Relaxed point defects in Ca5Ga2As6 (Pbam)

Each is one defect in a periodic cell, named by the atoms that it adds and removes. Nearby atoms may have rearranged, and its site needn't be the most stable one. Unless it was free, the lattice is the bulk crystal's, which may come from another functional.

One Ga vacancy (As36Ca30Ga11, charge -1), relaxed in r2SCAN:
77
Lattice="-11.3798 0 0 0 0 -12.4294 0 -13.1688 0" pbc="T T T"
Ca -10.355 -9.839 -12.419
As -7.529 -8.964 -12.423
Ca -2.036 -6.774 -12.415
Ca -5.69 -6.59 -12.387
Ca -6.769 -3.322 -12.353
Ca -0.966 -3.319 -12.398
Ca -9.376 -6.133 -12.29
As -5.473 -11.954 -10.373
As -9.602 -11.89 -10.357
Ga -7.638 -10.387 -10.359
Ga -1.962 -9.415 -10.357
As -3.918 -7.927 -10.362
As -11.248 -7.845 -10.358
As -7.323 -5.367 -10.358
As -0.214 -5.446 -10.365
Ga -3.726 -2.791 -10.357
As -1.781 -1.265 -10.357
As -5.904 -1.223 -10.356
Ca -9.375 -6.133 -8.424
Ca -6.759 -3.322 -8.364
Ca -7.733 -13.052 -8.279
As -1.829 -10.812 -8.271
Ca -4.683 -9.911 -8.286
Ca -10.358 -9.837 -8.301
As -7.53 -8.969 -8.294
Ca -2.04 -6.77 -8.318
Ca -5.695 -6.596 -8.33
As -3.846 -4.186 -8.279
Ca -0.972 -3.321 -8.321
Ca -3.683 -0.19 -8.282
Ca -11.351 -0.032 -8.269
As -9.551 -2.418 -8.241
As -5.481 -11.961 -6.223
As -9.612 -11.864 -6.203
Ga -7.653 -10.365 -6.232
Ga -1.962 -9.37 -6.221
As -3.926 -7.88 -6.219
As -11.172 -7.786 -6.234
As -0.204 -5.366 -6.22
As -7.453 -5.287 -6.202
Ga -9.382 -3.732 -6.219
Ga -3.727 -2.791 -6.219
As -1.771 -1.289 -6.208
As -5.915 -1.242 -6.22
Ca -10.365 -9.831 -4.152
Ca -2.014 -6.782 -4.151
Ca -0.001 -13.156 -4.14
Ca -7.689 -12.968 -4.144
As -1.832 -10.773 -4.147
Ca -4.685 -9.899 -4.148
As -7.524 -8.964 -4.149
Ca -5.692 -6.581 -4.144
Ca -9.368 -6.347 -4.142
As -3.846 -4.196 -4.143
Ca -6.693 -3.27 -4.142
Ca -1.013 -3.307 -4.142
As -9.549 -2.372 -4.145
Ca -3.689 -0.19 -4.143
As -5.485 -11.958 -2.089
As -9.615 -11.853 -2.08
Ga -7.657 -10.355 -2.06
Ga -1.956 -9.369 -2.068
As -3.921 -7.878 -2.077
As -0.201 -5.369 -2.079
As -7.453 -5.288 -2.084
Ga -9.38 -3.728 -2.072
Ga -3.726 -2.79 -2.065
As -1.771 -1.287 -2.077
As -5.911 -1.241 -2.058
As -11.166 -7.789 -2.049
As -9.55 -2.402 -0.06
Ca -7.74 -13.052 -0.02
As -1.83 -10.807 -0.024
Ca -4.682 -9.908 -0.011
As -3.844 -4.183 -0.006
Ca -3.685 -0.192 -0.005
Ca -11.353 -0.029 -0.013

One Ga vacancy (As36Ca30Ga11, charge -3), relaxed in r2SCAN:
77
Lattice="-11.3798 0 0 0 0 -12.4294 0 -13.1688 0" pbc="T T T"
Ca -10.367 -9.817 -12.418
As -7.524 -8.972 -12.423
Ca -2.005 -6.782 -12.42
Ca -5.699 -6.597 -12.399
Ca -0.94 -3.354 -12.395
As -9.545 -2.418 -12.428
Ca -9.437 -6.071 -12.278
Ca -6.787 -3.334 -12.326
As -9.596 -11.889 -10.357
As -5.459 -11.947 -10.37
Ga -7.625 -10.394 -10.356
Ga -1.934 -9.425 -10.361
As -11.224 -7.876 -10.353
As -3.903 -7.942 -10.362
As -0.308 -5.471 -10.367
As -7.318 -5.423 -10.359
Ga -3.722 -2.799 -10.363
As -1.781 -1.27 -10.364
As -5.898 -1.231 -10.349
Ca -9.437 -6.058 -8.437
Ca -6.784 -3.336 -8.388
Ca -7.739 -13.071 -8.264
As -1.833 -10.827 -8.266
Ca -4.676 -9.92 -8.288
Ca -10.366 -9.815 -8.295
As -7.525 -8.971 -8.291
Ca -2.003 -6.781 -8.305
Ca -5.698 -6.599 -8.326
As -3.846 -4.191 -8.288
Ca -0.937 -3.352 -8.335
As -9.543 -2.421 -8.283
Ca -3.696 -0.21 -8.288
Ca -11.338 -0.05 -8.27
As -5.477 -11.957 -6.221
As -9.612 -11.849 -6.204
Ga -7.645 -10.364 -6.229
Ga -1.942 -9.371 -6.223
As -3.92 -7.885 -6.214
As -11.158 -7.796 -6.225
As -0.226 -5.355 -6.216
As -7.476 -5.267 -6.206
Ga -9.363 -3.61 -6.224
Ga -3.721 -2.807 -6.228
As -5.909 -1.255 -6.221
As -1.774 -1.293 -6.216
Ca -0.986 -3.327 -4.15
Ca -0.002 -13.152 -4.147
Ca -7.682 -12.963 -4.142
As -1.836 -10.781 -4.147
Ca -4.682 -9.905 -4.149
Ca -10.371 -9.811 -4.142
As -7.522 -8.963 -4.142
Ca -1.982 -6.775 -4.149
Ca -5.712 -6.568 -4.145
Ca -9.418 -6.292 -4.144
As -3.846 -4.199 -4.148
Ca -6.702 -3.266 -4.139
As -9.543 -2.326 -4.139
Ca -3.701 -0.214 -4.148
As -5.477 -11.955 -2.092
As -9.612 -11.85 -2.079
Ga -7.646 -10.364 -2.055
Ga -1.939 -9.371 -2.071
As -3.917 -7.885 -2.082
As -11.154 -7.795 -2.051
As -0.229 -5.355 -2.088
As -7.481 -5.271 -2.078
Ga -9.372 -3.613 -2.055
Ga -3.721 -2.806 -2.069
As -1.774 -1.295 -2.082
As -5.907 -1.254 -2.047
Ca -7.737 -13.068 -0.018
As -1.831 -10.827 -0.029
Ca -4.675 -9.92 -0.012
As -3.849 -4.19 -0.009
Ca -3.697 -0.211 -0.009
Ca -11.339 -0.051 -0.025

One Ga vacancy (As36Ca30Ga11, charge -2, atomic moments summing to 0.5 μB), relaxed in r2SCAN:
77
Lattice="-11.3798 0 0 0 0 -12.4294 0 -13.1688 0" pbc="T T T"
Ca -10.356 -9.827 -12.419
As -7.524 -8.97 -12.423
Ca -2.028 -6.778 -12.418
Ca -5.699 -6.594 -12.39
Ca -0.959 -3.335 -12.399
Ca -9.408 -6.085 -12.286
Ca -6.772 -3.325 -12.34
As -5.464 -11.95 -10.371
As -9.597 -11.889 -10.357
Ga -7.628 -10.391 -10.358
Ga -1.948 -9.42 -10.358
As -11.235 -7.858 -10.357
As -3.912 -7.936 -10.362
As -0.269 -5.459 -10.365
As -7.323 -5.39 -10.357
Ga -3.726 -2.796 -10.36
As -1.782 -1.269 -10.361
As -5.902 -1.229 -10.352
Ca -9.406 -6.085 -8.429
Ca -6.765 -3.325 -8.374
Ca -7.73 -13.057 -8.273
As -1.829 -10.819 -8.268
Ca -4.68 -9.918 -8.288
Ca -10.359 -9.826 -8.298
As -7.526 -8.972 -8.292
Ca -2.03 -6.776 -8.311
Ca -5.7 -6.598 -8.33
As -3.848 -4.189 -8.283
Ca -0.962 -3.335 -8.325
As -9.548 -2.423 -8.26
Ca -3.691 -0.199 -8.287
Ca -11.345 -0.039 -8.271
As -5.477 -11.958 -6.223
As -9.61 -11.858 -6.202
Ga -7.646 -10.366 -6.23
Ga -1.953 -9.371 -6.222
As -3.927 -7.885 -6.217
As -11.168 -7.793 -6.232
As -0.219 -5.365 -6.219
As -7.461 -5.279 -6.202
Ga -9.363 -3.673 -6.218
Ga -3.726 -2.798 -6.223
As -1.773 -1.292 -6.212
As -5.912 -1.249 -6.222
Ca -2.005 -6.779 -4.15
Ca -0.003 -13.152 -4.143
Ca -7.681 -12.965 -4.143
As -1.833 -10.777 -4.147
Ca -4.684 -9.906 -4.148
Ca -10.366 -9.821 -4.147
As -7.523 -8.966 -4.144
Ca -5.702 -6.576 -4.144
Ca -9.395 -6.32 -4.143
As -3.846 -4.197 -4.146
Ca -6.691 -3.265 -4.141
Ca -1.002 -3.318 -4.146
As -9.547 -2.346 -4.145
Ca -3.698 -0.201 -4.146
As -5.479 -11.957 -2.09
As -9.611 -11.854 -2.08
Ga -7.647 -10.363 -2.056
Ga -1.948 -9.37 -2.07
As -3.922 -7.883 -2.078
As -0.218 -5.366 -2.083
As -7.464 -5.279 -2.083
Ga -9.366 -3.67 -2.071
Ga -3.726 -2.797 -2.066
As -1.773 -1.291 -2.08
As -5.91 -1.249 -2.05
As -11.163 -7.794 -2.049
Ca -7.733 -13.058 -0.017
As -1.828 -10.815 -0.026
Ca -4.678 -9.916 -0.01
As -3.848 -4.188 -0.008
As -9.549 -2.418 -0.033
Ca -3.692 -0.199 -0.007
Ca -11.344 -0.039 -0.018

One As vacancy (As35Ca30Ga12, charge -1), relaxed in r2SCAN:
77
Lattice="-11.3798 0 0 0 0 -12.4294 0 -13.1688 0" pbc="T T T"
Ca -10.446 -9.901 -12.369
Ca -4.66 -9.887 -12.388
As -7.584 -8.955 -12.392
Ca -1.958 -6.789 -12.356
Ca -5.673 -6.585 -12.378
Ca -9.369 -6.321 -12.418
As -3.839 -4.197 -12.422
Ca -6.694 -3.261 -12.425
Ca -0.963 -3.361 -12.331
As -9.617 -11.931 -10.353
As -5.502 -11.941 -10.365
Ga -7.674 -10.401 -10.355
Ga -1.612 -9.291 -10.357
As -3.872 -7.905 -10.363
As -0.021 -5.463 -10.362
As -7.447 -5.242 -10.357
Ga -9.504 -3.775 -10.358
Ga -3.743 -2.778 -10.359
As -1.811 -1.24 -10.363
As -5.926 -1.227 -10.35
Ca -1.957 -6.793 -8.365
Ca -0.966 -3.357 -8.392
Ca -7.699 -12.986 -8.269
As -1.884 -10.839 -8.263
Ca -10.447 -9.898 -8.339
Ca -4.66 -9.886 -8.333
As -7.591 -8.957 -8.317
Ca -5.674 -6.589 -8.337
Ca -9.375 -6.317 -8.297
As -3.841 -4.202 -8.299
Ca -6.695 -3.262 -8.285
As -9.529 -2.358 -8.269
Ca -3.702 -0.18 -8.269
Ca -0.032 -0.02 -8.269
As -11.169 -7.801 -6.302
As -9.631 -11.868 -6.212
As -5.498 -11.914 -6.228
Ga -7.686 -10.352 -6.223
Ga -1.994 -9.425 -6.241
As -3.916 -7.863 -6.229
As -0.23 -5.352 -6.226
As -7.465 -5.29 -6.213
Ga -9.428 -3.776 -6.214
Ga -3.711 -2.818 -6.224
As -1.766 -1.324 -6.221
As -5.905 -1.219 -6.2
Ca -7.693 -12.959 -4.14
As -1.85 -10.777 -4.145
Ca -4.695 -9.888 -4.146
Ca -10.4 -9.835 -4.145
As -7.554 -8.954 -4.141
Ca -2.002 -6.799 -4.145
Ca -5.695 -6.586 -4.143
Ca -9.403 -6.382 -4.141
As -3.859 -4.21 -4.142
Ca -6.697 -3.259 -4.142
Ca -1.011 -3.329 -4.14
As -9.548 -2.382 -4.14
Ca -3.702 -0.197 -4.148
Ca -0.022 -0.002 -4.143
As -9.632 -11.858 -2.072
As -5.497 -11.916 -2.077
Ga -7.685 -10.346 -2.056
As -3.917 -7.865 -2.059
As -0.224 -5.358 -2.074
As -7.461 -5.289 -2.072
Ga -9.424 -3.777 -2.067
Ga -3.715 -2.81 -2.066
As -1.77 -1.314 -2.069
As -5.907 -1.219 -2.069
Ga -1.991 -9.427 -2.045
As -11.17 -7.81 -1.983
Ca -7.699 -12.982 -0.013
As -1.886 -10.837 -0.015
As -9.528 -2.357 -0.014
Ca -3.704 -0.176 -0.021
Ca -0.027 -0.017 -0.017

One As vacancy (As35Ca30Ga12, charge -3), relaxed in r2SCAN:
77
Lattice="-11.3798 0 0 0 0 -12.4294 0 -13.1688 0" pbc="T T T"
Ca -10.457 -9.908 -12.371
Ca -5.677 -6.591 -12.358
Ca -9.374 -6.311 -12.405
As -7.677 -8.851 -12.294
Ca -1.951 -6.792 -12.33
As -3.767 -4.312 -12.348
Ca -0.966 -3.352 -12.339
As -9.607 -11.961 -10.374
As -5.498 -11.943 -10.366
Ga -7.683 -10.407 -10.364
Ga -1.628 -9.308 -10.359
As -0.008 -5.449 -10.351
Ga -9.479 -3.755 -10.363
Ga -3.743 -2.783 -10.377
As -5.94 -1.236 -10.378
As -1.831 -1.218 -10.384
As -3.881 -7.922 -10.343
As -7.432 -5.214 -10.35
Ca -1.959 -6.796 -8.364
Ca -0.973 -3.339 -8.396
Ca -7.683 -12.973 -8.269
As -1.886 -10.854 -8.261
Ca -10.439 -9.919 -8.345
Ca -4.673 -9.909 -8.336
As -7.595 -8.971 -8.314
Ca -5.673 -6.588 -8.34
Ca -9.36 -6.318 -8.301
As -3.835 -4.19 -8.3
Ca -6.68 -3.242 -8.285
As -9.526 -2.34 -8.271
Ca -3.718 -0.198 -8.264
Ca -0.035 -0.021 -8.27
As -11.191 -7.805 -6.333
As -9.614 -11.89 -6.195
As -5.487 -11.908 -6.199
Ga -7.687 -10.345 -6.208
Ga -2.028 -9.45 -6.232
As -3.936 -7.89 -6.241
As -7.451 -5.275 -6.231
As -0.206 -5.343 -6.244
Ga -9.395 -3.752 -6.214
Ga -3.703 -2.822 -6.212
As -1.777 -1.301 -6.2
As -5.909 -1.218 -6.198
As -7.628 -8.841 -4.214
Ca -1.993 -6.806 -4.174
Ca -5.692 -6.586 -4.16
Ca -9.414 -6.37 -4.176
As -3.787 -4.32 -4.228
As -1.881 -10.768 -4.123
Ca -4.765 -9.851 -4.062
Ca -10.401 -9.836 -4.148
Ca -6.629 -3.296 -4.084
Ca -1.009 -3.331 -4.142
As -9.517 -2.388 -4.126
Ca -0.018 0 -4.089
Ca -7.584 -12.952 -4.001
Ca -3.8 -0.194 -4.009
As -9.621 -11.785 -2.07
As -3.877 -7.753 -2.05
As -7.491 -5.398 -2.082
As -0.221 -5.357 -2.074
Ga -9.401 -3.811 -2.071
Ga -3.784 -3.002 -2.068
As -5.718 -1.499 -2.074
As -1.786 -1.394 -2.071
As -5.692 -11.629 -2.042
Ga -7.631 -10.147 -2.045
Ga -2.003 -9.385 -2.038
As -11.171 -7.809 -1.987
Ca -7.604 -12.989 -0.145
Ca -6.628 -3.303 -0.068
Ca -3.8 -0.172 -0.146
Ca -0.036 -0.02 -0.072
As -1.921 -10.835 -0.031
Ca -4.717 -9.85 -0.013
As -9.497 -2.365 -0.033

One interstitial Ga atom (As36Ca30Ga13, charge +3), relaxed in r2SCAN:
79
Lattice="-11.3798 0 0 0 0 -12.4294 0 -13.1688 0" pbc="T T T"
As -7.432 -9.073 -12.355
As -3.844 -4.264 -12.422
Ca -11.358 -0.084 -12.418
As -5.399 -12.059 -10.353
As -9.58 -11.94 -10.357
Ga -7.517 -10.652 -10.354
Ga -2.077 -9.638 -10.358
As -3.823 -7.945 -10.357
As -10.918 -7.786 -10.365
Ga -8.351 -7.841 -10.363
As -7.519 -5.484 -10.359
As -0.174 -5.412 -10.357
Ga -9.48 -3.836 -10.357
Ga -3.719 -2.857 -10.358
As -1.759 -1.356 -10.358
As -5.893 -1.33 -10.356
As -7.433 -9.078 -8.356
Ca -7.691 -13.105 -8.271
As -1.777 -10.858 -8.256
Ca -4.61 -9.983 -8.264
Ca -10.335 -9.91 -8.258
As -3.842 -4.264 -8.294
Ca -1.024 -3.359 -8.265
As -9.518 -2.482 -8.278
Ca -3.675 -0.285 -8.273
Ca -11.36 -0.083 -8.297
Ca -1.973 -6.835 -8.249
Ca -5.634 -6.647 -8.226
Ca -6.66 -3.327 -8.236
Ca -9.526 -6.211 -8.099
As -9.606 -11.954 -6.213
As -5.492 -11.966 -6.217
Ga -1.959 -9.429 -6.193
As -11.186 -7.85 -6.207
As -3.914 -7.939 -6.211
As -0.238 -5.391 -6.172
As -7.452 -5.344 -6.195
Ga -9.396 -3.81 -6.156
Ga -3.705 -2.856 -6.216
As -5.891 -1.262 -6.212
As -1.767 -1.331 -6.216
Ga -7.668 -10.507 -6.116
Ca -7.69 -13.108 -4.146
As -1.843 -10.838 -4.142
Ca -10.394 -9.902 -4.141
Ca -4.682 -9.947 -4.14
As -7.539 -9.001 -4.14
Ca -2.026 -6.801 -4.144
Ca -5.677 -6.63 -4.142
Ca -9.39 -6.457 -4.142
As -3.857 -4.239 -4.145
Ca -6.675 -3.31 -4.145
Ca -1.02 -3.34 -4.143
As -9.543 -2.401 -4.144
Ca -3.695 -0.244 -4.141
Ca -0.027 -0.043 -4.142
Ga -7.666 -10.51 -2.17
As -9.605 -11.953 -2.072
As -5.493 -11.968 -2.064
Ga -1.961 -9.43 -2.092
As -3.917 -7.939 -2.072
As -11.188 -7.848 -2.084
As -0.243 -5.389 -2.118
As -7.453 -5.342 -2.091
Ga -9.397 -3.809 -2.131
Ga -3.708 -2.856 -2.076
As -5.895 -1.266 -2.07
As -1.769 -1.33 -2.069
Ca -9.538 -6.199 -0.188
Ca -5.64 -6.645 -0.062
Ca -7.688 -13.1 -0.017
As -1.778 -10.861 -0.031
Ca -4.609 -9.982 -0.012
Ca -10.336 -9.907 -0.033
Ca -1.981 -6.826 -0.041
Ca -1.027 -3.356 -0.019
Ca -6.661 -3.324 -0.05
As -9.521 -2.483 -0.005
Ca -3.678 -0.285 -0.009

One interstitial Ga atom (As36Ca30Ga13, charge -1), loosely relaxed in r2SCAN:
79
Lattice="-11.3798 0 0 0 0 -12.4294 0 -13.1688 0" pbc="T T T"
Ca -1.866 -6.727 -12.406
Ca -5.682 -6.587 -12.42
Ca -9.508 -6.362 -12.394
As -9.543 -11.954 -10.356
As -5.323 -12.031 -10.352
Ga -2.622 -11.986 -10.351
Ga -7.758 -10.286 -10.358
Ga -1.825 -9.373 -10.357
As -11.24 -8.004 -10.368
As -3.886 -7.945 -10.366
As -7.493 -5.254 -10.369
As -0.146 -5.027 -10.362
Ga -9.491 -3.641 -10.359
Ga -3.764 -2.829 -10.355
As -5.882 -1.276 -10.346
As -1.817 -1.234 -10.331
Ca -1.908 -6.727 -8.386
Ca -9.466 -6.363 -8.386
Ca -10.411 -9.862 -8.322
Ca -4.671 -9.91 -8.252
As -7.529 -8.967 -8.28
Ca -5.69 -6.583 -8.326
As -3.831 -4.195 -8.276
Ca -6.73 -3.304 -8.271
Ca -0.945 -3.299 -8.267
Ca -7.681 -12.99 -8.247
As -1.866 -10.859 -8.204
As -9.491 -2.312 -8.215
Ca -11.347 -0.005 -8.214
Ca -3.813 -0.383 -8.101
As -5.521 -11.953 -6.203
As -9.621 -11.857 -6.208
Ga -7.693 -10.352 -6.202
Ga -1.957 -9.305 -6.155
As -11.168 -7.811 -6.222
As -3.902 -7.825 -6.224
As -7.489 -5.342 -6.218
As -0.209 -5.343 -6.205
Ga -9.41 -3.785 -6.208
Ga -3.691 -2.855 -6.167
As -5.917 -1.264 -6.182
As -1.772 -1.31 -6.182
Ca 0 -13.162 -4.155
Ca -7.707 -13.003 -4.165
As -1.879 -10.824 -4.233
Ca -4.683 -9.889 -4.154
As -9.509 -2.333 -4.186
Ca -3.704 -0.173 -4.157
Ca -10.435 -9.85 -4.092
As -7.554 -8.969 -4.133
Ca -1.954 -6.713 -4.069
Ca -5.713 -6.6 -4.111
Ca -9.432 -6.399 -4.078
As -3.845 -4.24 -4.134
Ca -6.726 -3.305 -4.142
Ca -0.943 -3.307 -4.105
Ga -1.903 -9.422 -2.164
As -5.502 -11.953 -2.106
As -9.588 -11.94 -2.088
Ga -7.683 -10.392 -2.086
As -3.9 -7.906 -2.061
As -7.489 -5.283 -2.053
As -0.099 -5.19 -2.068
Ga -9.457 -3.69 -2.072
Ga -3.693 -2.827 -2.119
As -5.918 -1.256 -2.108
As -1.795 -1.237 -2.097
As -11.303 -7.938 -2.027
Ca -3.829 -0.382 -0.162
Ca -7.661 -12.981 -0.031
As -1.876 -10.902 -0.04
Ca -10.43 -9.885 -0.006
Ca -4.667 -9.923 -0.028
As -7.535 -8.986 -0.017
As -3.816 -4.177 -0.016
Ca -6.724 -3.29 -0.015
Ca -0.917 -3.264 -0.045
As -9.458 -2.252 -0.009
Ca -11.342 -0.006 -0.049

One interstitial Ga atom (As36Ca30Ga13, charge -3), loosely relaxed in r2SCAN:
79
Lattice="-11.3798 0 0 0 0 -12.4294 0 -13.1688 0" pbc="T T T"
As -5.286 -12.07 -10.377
Ga -2.647 -12.065 -10.38
As -9.522 -11.954 -10.375
Ga -7.886 -10.181 -10.369
Ga -1.824 -9.38 -10.365
As -11.212 -8.063 -10.377
As -3.87 -7.937 -10.372
As -7.495 -5.28 -10.377
As -0.143 -4.971 -10.375
Ga -9.474 -3.623 -10.375
Ga -3.71 -2.87 -10.374
As -5.836 -1.313 -10.374
As -1.792 -1.253 -10.369
Ca -7.629 -12.967 -8.286
As -1.901 -10.956 -8.303
Ca -10.46 -9.901 -8.273
Ca -4.667 -9.922 -8.283
As -7.542 -8.967 -8.268
Ca -1.799 -6.735 -8.3
Ca -5.674 -6.586 -8.303
Ca -9.539 -6.349 -8.308
As -3.783 -4.203 -8.279
Ca -6.714 -3.318 -8.288
As -9.399 -2.209 -8.305
Ca -0.857 -3.268 -8.222
Ca -11.321 -0.017 -8.249
Ca -3.807 -0.41 -8.126
As -11.374 -8.059 -6.263
As -9.583 -11.957 -6.224
As -5.507 -11.959 -6.224
Ga -7.716 -10.387 -6.208
As -3.9 -7.924 -6.24
As -7.482 -5.285 -6.231
As -0.005 -5.114 -6.214
Ga -9.438 -3.614 -6.222
Ga -3.634 -2.847 -6.185
As -5.895 -1.274 -6.203
As -1.777 -1.228 -6.203
Ga -1.938 -9.495 -6.127
Ca -7.666 -12.984 -4.162
As -1.971 -10.983 -4.158
Ca -10.507 -9.902 -4.161
Ca -4.689 -9.906 -4.161
As -7.58 -8.981 -4.155
Ca -1.825 -6.721 -4.171
Ca -5.699 -6.61 -4.163
Ca -9.515 -6.397 -4.17
As -3.795 -4.25 -4.167
Ca -6.709 -3.312 -4.164
Ca -0.853 -3.264 -4.165
As -9.404 -2.204 -4.162
Ca -3.724 -0.215 -4.159
Ca -11.364 -0.002 -4.158
Ga -1.935 -9.488 -2.184
As -9.58 -11.957 -2.095
As -5.506 -11.959 -2.103
Ga -7.709 -10.389 -2.102
As -11.375 -8.048 -2.053
As -3.9 -7.922 -2.083
As -7.483 -5.286 -2.095
As -0.017 -5.122 -2.114
Ga -9.441 -3.624 -2.111
Ga -3.632 -2.853 -2.145
As -5.896 -1.274 -2.116
As -1.774 -1.234 -2.114
Ca -3.813 -0.418 -0.194
Ca -0.866 -3.267 -0.096
Ca -11.315 -0.019 -0.067
Ca -7.631 -12.97 -0.037
As -1.894 -10.96 -0.015
Ca -10.453 -9.903 -0.049
Ca -4.663 -9.921 -0.034
As -7.537 -8.967 -0.042
Ca -1.803 -6.741 -0.017
Ca -5.673 -6.587 -0.019
Ca -9.547 -6.344 -0.01
As -3.787 -4.2 -0.045
Ca -6.717 -3.32 -0.038
As -9.404 -2.219 -0.019

One interstitial Ga atom (As36Ca30Ga13, charge +2, atomic moments summing to 0.6 μB), relaxed in r2SCAN:
79
Lattice="-11.3798 0 0 0 0 -12.4294 0 -13.1688 0" pbc="T T T"
As -1.767 -10.728 -12.416
Ca -5.684 -6.577 -12.428
As -9.552 -2.381 -12.42
As -5.293 -12.024 -10.36
Ga -2.629 -11.962 -10.36
As -9.547 -11.874 -10.358
Ga -7.701 -10.258 -10.355
Ga -1.855 -9.202 -10.357
As -3.907 -7.88 -10.358
As -11.107 -7.771 -10.355
As -7.465 -5.296 -10.358
As -0.217 -5.332 -10.36
Ga -9.418 -3.785 -10.355
Ga -3.807 -2.835 -10.359
As -5.903 -1.256 -10.353
As -1.843 -1.218 -10.357
Ca -7.692 -12.99 -8.256
As -1.776 -10.736 -8.303
Ca -4.659 -9.911 -8.255
Ca -10.32 -9.838 -8.269
As -7.49 -8.965 -8.26
Ca -1.998 -6.733 -8.264
Ca -5.684 -6.577 -8.284
Ca -9.381 -6.373 -8.272
As -3.846 -4.183 -8.273
Ca -6.727 -3.297 -8.263
As -9.55 -2.38 -8.289
Ca -11.353 -13.166 -8.235
Ca -0.992 -3.325 -8.247
Ca -3.842 -0.422 -8.117
As -5.505 -11.96 -6.209
As -9.612 -11.884 -6.211
Ga -7.655 -10.385 -6.195
As -3.92 -7.865 -6.212
As -11.193 -7.819 -6.221
As -0.207 -5.351 -6.212
As -7.478 -5.311 -6.208
Ga -9.428 -3.786 -6.207
Ga -3.725 -2.834 -6.161
As -5.937 -1.258 -6.174
As -1.778 -1.299 -6.195
Ga -1.96 -9.314 -6.126
Ca -7.724 -13.004 -4.143
As -1.85 -10.794 -4.143
Ca -10.384 -9.857 -4.144
Ca -4.699 -9.903 -4.145
As -7.542 -8.976 -4.141
Ca -2.005 -6.711 -4.143
Ca -5.714 -6.604 -4.143
Ca -9.4 -6.406 -4.142
As -3.859 -4.242 -4.144
Ca -6.721 -3.3 -4.145
Ca -0.996 -3.321 -4.139
As -9.553 -2.389 -4.138
Ca -3.704 -0.18 -4.144
Ca -0.003 -0.003 -4.141
Ga -1.958 -9.313 -2.156
As -5.502 -11.963 -2.091
As -9.61 -11.883 -2.071
Ga -7.651 -10.385 -2.085
As -3.921 -7.863 -2.074
As -11.191 -7.823 -2.064
As -0.199 -5.357 -2.083
As -7.472 -5.308 -2.073
Ga -9.417 -3.784 -2.073
Ga -3.732 -2.834 -2.128
As -5.944 -1.259 -2.105
As -1.788 -1.295 -2.09
Ca -3.85 -0.423 -0.168
Ca -11.354 -13.165 -0.052
Ca -7.692 -12.992 -0.029
Ca -4.658 -9.912 -0.031
Ca -10.315 -9.835 -0.015
As -7.486 -8.965 -0.022
Ca -1.999 -6.731 -0.024
Ca -9.383 -6.373 -0.013
As -3.847 -4.182 -0.016
Ca -6.727 -3.294 -0.019
Ca -0.994 -3.323 -0.047

One interstitial As atom (As37Ca30Ga12, charge +1), relaxed in r2SCAN:
79
Lattice="-11.3798 0 0 0 0 -12.4294 0 -13.1688 0" pbc="T T T"
Ca -7.691 -12.952 -12.419
As -7.522 -8.968 -12.426
Ca -6.714 -3.268 -12.427
As -9.548 -2.391 -12.423
As -1.959 -12.36 -10.356
As -5.537 -11.896 -10.364
As -9.624 -11.846 -10.352
Ga -7.658 -10.388 -10.352
Ga -1.919 -9.313 -10.358
As -3.911 -7.876 -10.361
As -11.145 -7.797 -10.353
As -7.477 -5.297 -10.357
As -0.239 -5.346 -10.375
Ga -9.435 -3.795 -10.355
Ga -3.839 -2.876 -10.36
As -1.713 -1.574 -10.355
As -5.914 -1.218 -10.35
Ca -11.321 -13.161 -8.259
Ca -7.691 -12.951 -8.288
Ca -4.687 -9.905 -8.28
Ca -10.337 -9.845 -8.277
As -7.523 -8.964 -8.281
Ca -2.007 -6.766 -8.287
Ca -5.708 -6.586 -8.288
Ca -9.386 -6.391 -8.28
As -3.869 -4.214 -8.262
Ca -6.715 -3.269 -8.281
As -9.548 -2.391 -8.283
Ca -3.816 -0.25 -8.263
As -1.811 -10.747 -8.208
Ca -0.979 -3.382 -8.189
As -9.599 -11.884 -6.2
As -5.49 -11.935 -6.211
Ga -7.655 -10.36 -6.208
As -11.193 -7.817 -6.197
As -3.933 -7.84 -6.21
As -0.208 -5.371 -6.203
As -7.473 -5.295 -6.211
Ga -9.412 -3.782 -6.207
Ga -3.756 -2.779 -6.208
As -1.798 -1.266 -6.231
As -5.932 -1.224 -6.203
Ga -1.98 -9.293 -6.112
Ca -0.01 -13.159 -4.138
Ca -7.703 -12.979 -4.141
As -1.848 -10.774 -4.137
Ca -10.367 -9.863 -4.137
Ca -4.71 -9.892 -4.149
As -7.541 -8.959 -4.137
Ca -2.03 -6.688 -4.145
Ca -5.715 -6.568 -4.145
Ca -9.383 -6.399 -4.144
As -3.869 -4.18 -4.147
Ca -6.714 -3.261 -4.144
Ca -1.031 -3.284 -4.146
As -9.565 -2.386 -4.138
Ca -3.712 -0.173 -4.145
Ga -1.983 -9.292 -2.165
As -9.598 -11.885 -2.074
As -5.487 -11.937 -2.09
Ga -7.651 -10.365 -2.069
As -11.206 -7.822 -2.076
As -3.942 -7.845 -2.083
As -0.199 -5.373 -2.119
As -7.47 -5.295 -2.075
Ga -9.403 -3.778 -2.07
Ga -3.761 -2.777 -2.086
As -1.81 -1.257 -2.054
As -5.941 -1.225 -2.071
As -1.796 -10.749 -0.072
Ca -0.98 -3.372 -0.119
Ca -11.317 -13.16 -0.01
Ca -4.683 -9.903 -0.01
Ca -10.331 -9.846 -0.001
Ca -2.017 -6.755 -0.011
Ca -5.711 -6.587 0.001
Ca -9.389 -6.393 -0.007
As -3.871 -4.211 -0.031
Ca -3.824 -0.244 -0.026
